Relaxed crystal structures

Lu2NS (P63/mmc), relaxed in r2SCAN:
{"group": "P6_3/mmc", "cell": {"a": 3.496, "c": 12.272}, "sites": [["Lu", "4f", "1/3", "2/3", 0.6024], ["N", "2a", 0, 0, 0], ["S", "2c", "1/3", "2/3", 0.25]]}

Ce2PSe (I41/amd), relaxed in r2SCAN:
{"group": "I4_1/amd", "origin": 2, "cell": {"a": 5.995, "c": 12.007}, "sites": [["Ce", "8e", 0, 0.25, 0.1176], ["P", "4a", 0, 0.75, 0.125], ["Se", "4b", 0, 0.25, 0.375]]}

Sc2BiTe (R-3m), relaxed in r2SCAN:
{"group": "R-3m", "cell": {"a": 4.208, "c": 20.614}, "sites": [["Sc", "6c", 0, 0, 0.2509], ["Bi", "3a", 0, 0, 0], ["Te", "3b", 0, 0, 0.5]]}
